Relaxed structures: F-43m AlAs(100) on P42/mnm MgF2(100)

6 cells of AlAs(100) on 7 of MgF2(100), with [010] along [01-1]; the film is strained by +4.6% and −3.5% in the plane and −0.3% along its normal. The learned potential PET-MAD placed the film on the substrate, for up to three pairs of terminations. DFT then relaxed up to 6 Å on each side of the interface, with the rest of the substrate held and the rest of the film rigid, and the same atoms of each slab alone.

The interface (42 Al, 42 As, 112 F and 56 Mg atoms), relaxed in r2SCAN+rVV10:
252
Lattice="3.0267 4.5863 0 -15.1333 9.1727 0 0 0 50.4" pbc="T T F"
F -0.001 1.638 6.643
F -9.081 6.224 6.643
F -6.054 6.224 6.643
F -3.028 6.224 6.643
F -0.001 6.224 6.643
F -12.108 10.811 6.643
F -9.081 10.811 6.643
Mg -1.514 2.237 7.626
Mg -10.594 6.823 7.626
Mg -7.567 6.823 7.626
Mg -4.541 6.823 7.626
Mg -1.514 6.823 7.626
Mg -13.621 11.409 7.626
Mg -10.594 11.409 7.626
F -3.027 3.308 8.472
F 0 3.308 8.472
F -12.107 7.894 8.472
F -9.08 7.894 8.472
F -6.054 7.894 8.472
F -3.027 7.894 8.472
F -12.107 12.48 8.472
F -1.514 0.953 9.085
F -7.567 5.539 9.085
F -4.541 5.539 9.085
F -1.514 5.539 9.085
F -13.621 10.126 9.085
F -10.594 10.126 9.085
F -7.567 10.126 9.085
Mg -0.001 0.003 9.963
Mg -6.054 4.589 9.963
Mg -3.027 4.589 9.963
Mg -0.001 4.589 9.963
Mg -12.107 9.176 9.963
Mg -9.081 9.176 9.963
Mg -6.054 9.176 9.963
F -4.54 3.659 10.852
F -1.514 3.659 10.852
F 1.513 3.659 10.852
F -10.594 8.246 10.852
F -7.567 8.246 10.852
F -4.54 8.246 10.852
F -10.594 12.832 10.852
F 0 1.375 11.373
F -9.08 5.961 11.373
F -6.053 5.961 11.373
F -3.027 5.961 11.373
F 0 5.961 11.373
F -12.107 10.547 11.373
F -9.08 10.547 11.373
Mg -1.513 2.293 12.273
Mg 1.513 2.293 12.273
Mg -10.593 6.88 12.273
Mg -7.567 6.88 12.273
Mg -4.54 6.88 12.273
Mg -1.513 6.879 12.273
Mg -10.593 11.466 12.273
F -3.027 3.198 13.178
F 0 3.198 13.178
F -12.107 7.784 13.178
F -9.08 7.784 13.178
F -6.053 7.784 13.178
F -3.027 7.784 13.178
F -12.107 12.371 13.178
F -7.567 5.491 13.661
F -4.54 5.491 13.661
F -1.513 5.491 13.661
F 1.513 5.491 13.661
F -13.62 10.078 13.661
F -10.593 10.078 13.661
F -7.567 10.078 13.661
Mg 0 0 14.566
Mg -6.053 4.586 14.566
Mg -3.027 4.586 14.566
Mg 0 4.586 14.566
Mg -12.107 9.173 14.566
Mg -9.08 9.173 14.566
Mg -6.053 9.173 14.566
F -4.54 3.682 15.471
F -1.513 3.681 15.471
F 1.513 3.681 15.471
F -13.62 8.268 15.471
F -10.593 8.268 15.471
F -7.567 8.268 15.471
F -4.54 8.268 15.471
F 0 1.388 15.955
F -9.08 5.975 15.955
F -6.053 5.975 15.955
F -3.027 5.975 15.955
F 0 5.975 15.955
F -12.107 10.561 15.955
F -9.08 10.561 15.955
Mg -1.513 2.293 16.86
Mg 1.513 2.293 16.86
Mg -10.593 6.88 16.86
Mg -7.567 6.88 16.86
Mg -4.54 6.88 16.86
Mg -1.513 6.879 16.86
Mg -10.593 11.466 16.86
F -3.027 3.198 17.764
F 0 3.198 17.764
F -12.107 7.784 17.764
F -9.08 7.784 17.764
F -6.053 7.784 17.764
F -3.027 7.784 17.764
F -12.107 12.371 17.764
F -7.567 5.491 18.248
F -4.54 5.491 18.248
F -1.513 5.491 18.248
F 1.513 5.491 18.248
F -13.62 10.078 18.248
F -10.593 10.078 18.248
F -7.567 10.078 18.248
Mg 0 0 19.153
Mg -6.053 4.586 19.153
Mg -3.027 4.586 19.153
Mg 0 4.586 19.153
Mg -12.107 9.173 19.153
Mg -9.08 9.173 19.153
Mg -6.053 9.173 19.153
F 1.51 3.652 19.991
F -10.575 8.229 19.989
F -13.611 8.268 20.004
F -4.535 3.657 20.084
F -1.536 3.664 20.065
F -7.559 8.242 20.09
F -4.56 8.193 20.069
F -0.009 1.368 20.583
F -9.044 5.948 20.581
F -6.11 5.856 20.62
F -3.031 5.922 20.599
F 0.011 5.943 20.64
F -9.08 10.493 20.649
F -12.103 10.569 20.552
Mg 1.505 2.331 21.437
Mg -10.54 6.894 21.385
Mg -10.623 11.611 21.448
Mg -1.489 2.317 21.517
Mg -4.604 6.753 21.523
Mg -1.529 6.872 21.499
Mg -7.55 6.816 21.563
F 0.028 3.369 22.222
F -11.999 7.919 22.16
F -12.171 12.538 22.237
F -9.039 7.868 22.319
F -3.116 7.695 22.381
F -3.029 3.113 22.535
F -6.063 7.578 22.496
F -10.697 10.243 22.792
F -4.607 5.15 22.873
F -1.38 1.009 23.026
F -1.549 5.485 22.966
F -13.629 10.251 22.955
F -7.476 10.357 22.997
F -7.844 5.423 23.161
Mg -9.09 9.424 23.379
Mg -12.149 9.185 23.642
Mg -6.254 4.431 23.743
Mg 0.064 4.704 23.671
Mg -12.025 13.662 23.919
Mg -2.982 4.543 23.965
F -10.48 12.6 24.152
F 1.443 3.51 24.547
F -1.136 3.307 24.55
F -10.521 8.616 24.586
F -3.373 6.484 24.674
Mg -6.207 9.927 24.671
F -6.1 5.855 24.962
F -8.125 9.229 25.051
Al 0.186 3.072 25.873
Al -4.644 6.203 25.894
Al -9.623 9.019 26.183
As -4.082 3.978 26.508
As -14.35 10.066 26.517
As -0.17 5.279 26.61
As -5.194 8.318 26.687
As -10.27 11.185 26.705
As -9.202 6.853 26.868
Al -6.118 3.81 28.007
Al -2.117 4.557 27.973
Al 1.846 5.295 28.035
Al -12.285 10.596 27.995
Al -7.153 7.555 28.103
Al -8.302 11.319 28.184
As -1.64 2.645 29.474
As -6.611 5.659 29.529
As -2.655 6.447 29.451
As -11.794 8.722 29.521
As -12.801 12.518 29.459
As -7.726 9.417 29.583
Al -3.656 2.225 30.856
Al 0.354 2.984 30.879
Al -8.691 5.275 30.881
Al -4.624 6.056 30.896
Al -9.771 9.082 30.903
Al -10.786 12.903 30.872
As -4.177 4.128 32.326
As -0.142 4.892 32.326
As -9.222 7.185 32.326
As -5.186 7.949 32.326
As -14.266 10.243 32.326
As -10.231 11.007 32.326
Al -2.16 4.51 33.709
Al 1.876 5.274 33.709
Al -7.204 7.567 33.709
Al -3.169 8.332 33.709
Al -12.249 10.625 33.709
Al -8.213 11.389 33.709
As -1.655 2.599 35.151
As -6.7 5.656 35.151
As -2.664 6.421 35.151
As -11.744 8.714 35.151
As -7.709 9.478 35.151
As -12.753 12.536 35.151
Al 0.362 2.981 36.535
Al -4.682 6.039 36.535
Al -0.647 6.803 36.535
Al -9.727 9.096 36.535
Al -5.691 9.861 36.535
Al -10.735 12.918 36.535
As -4.177 4.128 37.977
As -0.142 4.892 37.977
As -9.222 7.185 37.977
As -5.186 7.949 37.977
As -14.266 10.243 37.977
As -10.231 11.007 37.977
Al -2.16 4.51 39.36
Al 1.876 5.274 39.36
Al -7.204 7.567 39.36
Al -3.169 8.332 39.36
Al -12.249 10.625 39.36
Al -8.213 11.389 39.36
As -1.652 2.615 40.8
As -6.697 5.672 40.8
As -2.665 6.406 40.803
As -11.741 8.73 40.8
As -7.71 9.463 40.803
As -12.754 12.521 40.803
Al 0.36 2.985 42.229
Al -4.684 6.043 42.229
Al -0.643 6.807 42.203
Al -9.729 9.1 42.229
Al -5.688 9.865 42.203
Al -10.732 12.923 42.203
Al -2.16 4.518 43.45
Al -7.204 7.575 43.45
Al -12.249 10.633 43.45
As 0.639 1.008 43.7
As -4.405 4.065 43.7
As 0.088 4.962 43.703
As -9.45 7.123 43.7
As -4.956 8.02 43.703
As -10.001 11.078 43.703

The strained slab of F-43m AlAs(100) alone (42 Al and 42 As atoms), relaxed in r2SCAN+rVV10:
84
Lattice="3.0267 4.5863 0 -15.1333 9.1727 0 0 0 30.24" pbc="T T F"
As -4.134 3.739 6.548
As -0.201 5.112 6.545
As -9.181 6.795 6.547
As -5.246 8.169 6.549
As -14.224 9.854 6.544
As -10.293 11.226 6.547
Al 0.353 2.897 6.554
Al -4.691 5.954 6.557
Al -9.738 9.011 6.557
Al -2.167 4.425 7.998
Al 1.868 5.189 8.028
Al -7.214 7.481 7.998
Al -3.176 8.246 8.03
Al -12.259 10.539 7.998
Al -8.223 11.303 8.03
As -1.654 2.523 9.479
As -6.699 5.58 9.481
As -2.68 6.324 9.481
As -11.744 8.638 9.48
As -7.726 9.381 9.481
As -12.77 12.44 9.48
Al 0.355 2.895 10.865
Al -4.689 5.953 10.865
Al -0.653 6.717 10.853
Al -9.735 9.01 10.865
Al -5.699 9.774 10.853
Al -10.744 12.832 10.853
As -4.184 4.042 12.302
As -0.149 4.806 12.302
As -9.229 7.099 12.302
As -5.193 7.864 12.302
As -14.273 10.157 12.302
As -10.237 10.921 12.302
Al -2.167 4.424 13.685
Al 1.869 5.189 13.685
Al -7.211 7.482 13.685
Al -3.176 8.246 13.685
Al -12.256 10.539 13.685
Al -8.22 11.304 13.685
As -1.662 2.513 15.127
As -6.706 5.571 15.127
As -2.671 6.335 15.127
As -11.751 8.628 15.127
As -7.715 9.393 15.127
As -12.76 12.45 15.127
Al 0.355 2.896 16.51
Al -4.689 5.953 16.51
Al -0.653 6.717 16.51
Al -9.733 9.011 16.51
Al -5.698 9.775 16.51
Al -10.742 12.832 16.51
As -4.184 4.042 17.952
As -0.149 4.806 17.952
As -9.229 7.099 17.952
As -5.193 7.864 17.952
As -14.273 10.157 17.952
As -10.237 10.921 17.952
Al -2.167 4.424 19.335
Al 1.869 5.189 19.335
Al -7.211 7.482 19.335
Al -3.176 8.246 19.335
Al -12.256 10.539 19.335
Al -8.22 11.304 19.335
As -1.659 2.529 20.776
As -6.704 5.587 20.776
As -2.672 6.32 20.779
As -11.748 8.644 20.776
As -7.716 9.378 20.779
As -12.761 12.435 20.779
Al 0.354 2.899 22.204
Al -4.691 5.957 22.204
Al -0.65 6.722 22.178
Al -9.735 9.014 22.204
Al -5.694 9.779 22.178
Al -10.739 12.837 22.178
Al -2.167 4.432 23.426
Al -7.211 7.49 23.426
Al -12.255 10.547 23.426
As -4.412 3.98 23.676
As 0.082 4.877 23.679
As -9.457 7.037 23.676
As -4.963 7.934 23.679
As -14.501 10.095 23.676
As -10.007 10.992 23.679

The strained slab of F-43m AlAs(100) alone (42 Al and 42 As atoms), relaxed in r2SCAN+rVV10:
84
Lattice="3.0267 4.5863 0 -15.1333 9.1727 0 0 0 33.6" pbc="T T F"
As 0.986 4.491 6.633
As -4.062 7.544 6.634
As -9.106 10.603 6.635
Al -0.472 4.208 8.396
Al 2.445 4.771 8.396
Al -5.52 7.262 8.398
Al -2.603 7.825 8.398
Al -10.565 10.321 8.398
Al -7.647 10.883 8.398
As -1.537 6.016 9.687
As -6.583 9.072 9.686
As -11.627 12.133 9.685
As -0.527 2.197 9.786
As -5.574 5.25 9.787
As -10.618 8.309 9.787
Al -2.568 1.835 11.137
Al 1.513 2.554 11.138
Al -7.615 4.891 11.138
Al -3.533 5.61 11.138
Al -12.659 7.951 11.138
Al -8.578 8.668 11.139
As -3.05 3.723 12.598
As 0.985 4.488 12.567
As -8.094 6.78 12.598
As -4.059 7.545 12.567
As -13.139 9.839 12.598
As -9.103 10.603 12.567
Al -0.023 0.283 13.96
Al -5.068 3.341 13.96
Al -1.032 4.105 13.96
Al -10.112 6.398 13.96
Al -6.077 7.163 13.96
Al -11.121 10.22 13.96
As -0.527 2.194 15.401
As -5.572 5.252 15.401
As -1.536 6.016 15.401
As -10.616 8.309 15.401
As -6.581 9.074 15.401
As -11.625 12.131 15.401
Al -2.545 1.812 16.785
Al 1.49 2.576 16.785
Al -7.59 4.87 16.785
Al -3.554 5.634 16.785
Al -12.634 7.927 16.785
Al -8.599 8.692 16.785
As -3.049 3.723 18.227
As 0.986 4.487 18.227
As -8.094 6.78 18.227
As -4.058 7.545 18.227
As -13.138 9.838 18.227
As -9.103 10.602 18.227
Al -0.023 0.283 19.61
Al -5.068 3.341 19.61
Al -1.032 4.105 19.61
Al -10.112 6.398 19.61
Al -6.077 7.163 19.61
Al -11.121 10.22 19.61
As -0.527 2.194 21.052
As -5.572 5.252 21.052
As -1.536 6.016 21.052
As -10.616 8.309 21.052
As -6.581 9.074 21.052
As -11.625 12.131 21.052
Al -2.52 1.8 22.424
Al 1.466 2.588 22.428
Al -7.565 4.858 22.424
Al -3.578 5.646 22.428
Al -12.609 7.916 22.424
Al -8.623 8.703 22.428
As -3.051 3.719 23.836
As -8.096 6.777 23.836
As -13.14 9.835 23.836
As 0.982 4.489 23.921
As -4.063 7.547 23.921
As -9.107 10.604 23.921
Al -1.166 4.594 25.165
Al -1.913 7.437 25.162
Al -6.21 7.652 25.165
Al -6.957 10.495 25.162
Al -11.255 10.709 25.165
Al -12.002 13.552 25.162
As -1.543 6.015 26.965
As -6.588 9.072 26.965
As -11.632 12.13 26.965
